Relaxed structures: P-3m1 TiTe2(0001) on Fd-3m Bi2Ru2O7(111)

4 cells of TiTe2(0001) on 1 of Bi2Ru2O7(111), with [1-210] along [10-1]; the film is strained by −4.0% and −4.0% in the plane and +4.8% along its normal. The learned potential PET-MAD placed the film on the substrate, for up to three pairs of terminations. DFT then relaxed up to 6 Å on each side of the interface, with the rest of the substrate held and the rest of the film rigid, and the same atoms of each slab alone.

The interface (8 Bi, 28 O, 8 Ru, 16 Te and 8 Ti atoms), relaxed in r2SCAN+rVV10:
68
Lattice="7.2593 0 0 -3.6296 6.2867 0 0 0 38.4" pbc="T T F"
O 2.199 1.258 7.637
O 5.033 1.269 7.565
O 0.179 4.093 7.699
O 3.65 3.831 7.789
Bi 0.355 2.033 8.425
Ru 3.763 1.996 8.543
Bi -1.75 4.957 8.668
Bi 1.903 5.022 8.659
O -3.47 6.219 9.37
O 2.077 2.939 9.638
O 3.639 0.505 9.739
O 5.077 2.94 9.694
O -1.434 5.004 11.08
O 1.457 5.019 11.112
O -0.003 2.451 11.202
Bi 0.03 0.156 11.534
Ru 3.637 0 11.577
Ru 5.424 3.129 11.614
Ru 1.812 3.15 11.624
O 3.622 3.689 12.043
O 2.121 1.221 12.08
O 5.122 1.224 12.103
O -0.031 5.879 13.517
O -1.495 3.302 13.56
O 1.499 3.338 13.554
O 0.027 0.007 13.84
Bi 1.878 1.01 14.496
Bi 5.473 1.102 14.508
Ru 0.01 4.174 14.568
Bi 3.603 4.185 14.552
O 3.659 2.099 15.453
O -0.006 2.428 15.544
O 1.519 5.047 15.536
O -1.514 5.07 15.529
O 3.633 4.592 17.098
O 1.432 0.817 17.202
O 5.755 0.861 17.183
Ru -1.786 5.222 17.436
Ru 1.784 5.204 17.435
Ru 0.019 2.126 17.459
Bi 3.739 2.042 17.608
O -1.486 3.327 17.755
O 1.396 3.39 17.755
O 0.004 5.902 17.772
Te 0.02 2.047 20.405
Te -1.828 5.243 20.402
Te 1.869 5.245 20.405
Te 3.65 2.085 20.644
Ti 0.021 4.181 22.131
Ti 1.796 1.01 22.25
Ti 5.514 1.007 22.251
Ti 3.651 4.226 22.255
Te 0.022 6.252 23.95
Te -1.773 3.14 23.95
Te 1.817 3.14 23.953
Te -3.607 6.275 24.035
Te -0.005 2.103 27.309
Te 3.625 2.103 27.309
Te -1.82 5.246 27.309
Te 1.81 5.246 27.309
Ti 1.817 1.048 29.082
Ti 5.447 1.048 29.082
Ti 0.003 4.192 29.082
Ti 3.632 4.192 29.082
Te -0.003 0.006 30.862
Te 3.627 0.006 30.862
Te -1.818 3.15 30.862
Te 1.812 3.15 30.862

The strained slab of P-3m1 TiTe2(0001) alone (16 Te and 8 Ti atoms), relaxed in r2SCAN+rVV10:
24
Lattice="7.2593 0 0 -3.6296 6.2867 0 0 0 24" pbc="T T F"
Te -0.034 2.114 6.787
Te 3.596 2.113 6.787
Te -1.849 5.257 6.787
Te 1.781 5.256 6.787
Ti 1.781 1.067 8.565
Ti 5.41 1.07 8.564
Ti -0.032 4.211 8.565
Ti 3.597 4.213 8.565
Te 3.592 0.021 10.323
Te 7.222 0.02 10.323
Te 1.777 3.164 10.323
Te 5.407 3.163 10.323
Te -0.036 2.12 13.653
Te 3.593 2.12 13.653
Te -1.851 5.263 13.653
Te 1.778 5.263 13.653
Ti 1.786 1.066 15.426
Ti 5.415 1.066 15.426
Ti -0.029 4.209 15.426
Ti 3.601 4.209 15.426
Te 3.595 0.024 17.205
Te 7.225 0.024 17.205
Te 1.78 3.167 17.205
Te 5.41 3.167 17.205

The interface (8 Bi, 28 O, 8 Ru, 16 Te and 8 Ti atoms), relaxed in r2SCAN+rVV10:
68
Lattice="7.2593 0 0 -3.6296 6.2867 0 0 0 38.4" pbc="T T F"
O 1.497 5.06 7.544
O 0.074 2.598 7.585
O -1.335 5.053 7.566
Bi 3.403 6.183 7.585
O 5.162 1.256 8.01
Ru -1.693 3.223 7.95
Ru 1.819 3.17 8.011
O 3.666 3.843 7.997
Ru 0.018 6.275 8.011
O 2.302 1.332 8.466
O 3.614 6.281 9.664
O -1.49 3.326 9.857
O 1.535 3.338 9.904
O 0.022 5.948 9.903
Bi 1.84 1.062 10.728
Ru 0.012 4.2 10.836
Bi 5.561 1.068 10.989
Bi 3.681 4.293 11.002
O 3.661 2.12 11.483
O -0.034 2.484 11.873
O -1.491 5.014 11.877
O 1.513 5.06 11.879
O 5.813 0.859 13.292
O 3.66 4.606 13.284
O 1.531 0.882 13.4
Ru 0.01 2.123 13.832
Ru -1.777 5.233 13.815
Ru 1.848 5.253 13.838
Bi 3.505 2.037 13.864
O -1.397 3.388 14.281
O 1.504 3.356 14.28
O 0.025 5.933 14.321
O 2.355 5.567 15.605
O 0.08 1.693 15.754
O -2.057 5.398 15.805
O 3.411 2.083 16.008
Ru 7.203 0.011 16.8
Bi 5.292 3.314 16.832
Bi -0.147 6.228 16.842
Bi 1.605 2.99 16.917
O 1.567 0.866 17.722
O -0.233 4.203 17.737
O 3.691 4.549 17.736
O 5.918 0.777 17.845
Te 1.704 3.065 20.48
Te 5.323 3.06 20.482
Te -0.113 6.217 20.485
Te 3.514 6.203 20.492
Ti -0.124 2.004 22.245
Ti -1.934 5.161 22.246
Ti 1.712 5.177 22.248
Ti 3.505 2.02 22.263
Te 1.694 0.973 24.017
Te 5.324 0.973 24.021
Te -0.121 4.114 24.002
Te 3.508 4.116 24.018
Te 1.667 3.083 27.358
Te 5.297 3.083 27.358
Te -0.148 6.226 27.358
Te 3.482 6.226 27.358
Ti -0.14 2.029 29.131
Ti 3.489 2.029 29.131
Ti -1.955 5.172 29.131
Ti 1.674 5.172 29.131
Te 1.669 0.987 30.91
Te 5.298 0.987 30.91
Te -0.146 4.13 30.91
Te 3.484 4.13 30.91
